Relaxed crystal structures

Hg2NiTeO6 (R-3), relaxed in r2SCAN+U:
{"group": "R-3", "cell": {"a": 5.495, "c": 13.645}, "sites": [["Hg", "6c", 0, 0, 0.25], ["Ni", "3a", 0, 0, 0], ["Te", "3b", 0, 0, 0.5], ["O", "18f", 0.0171, 0.4135, 0.2481]]}
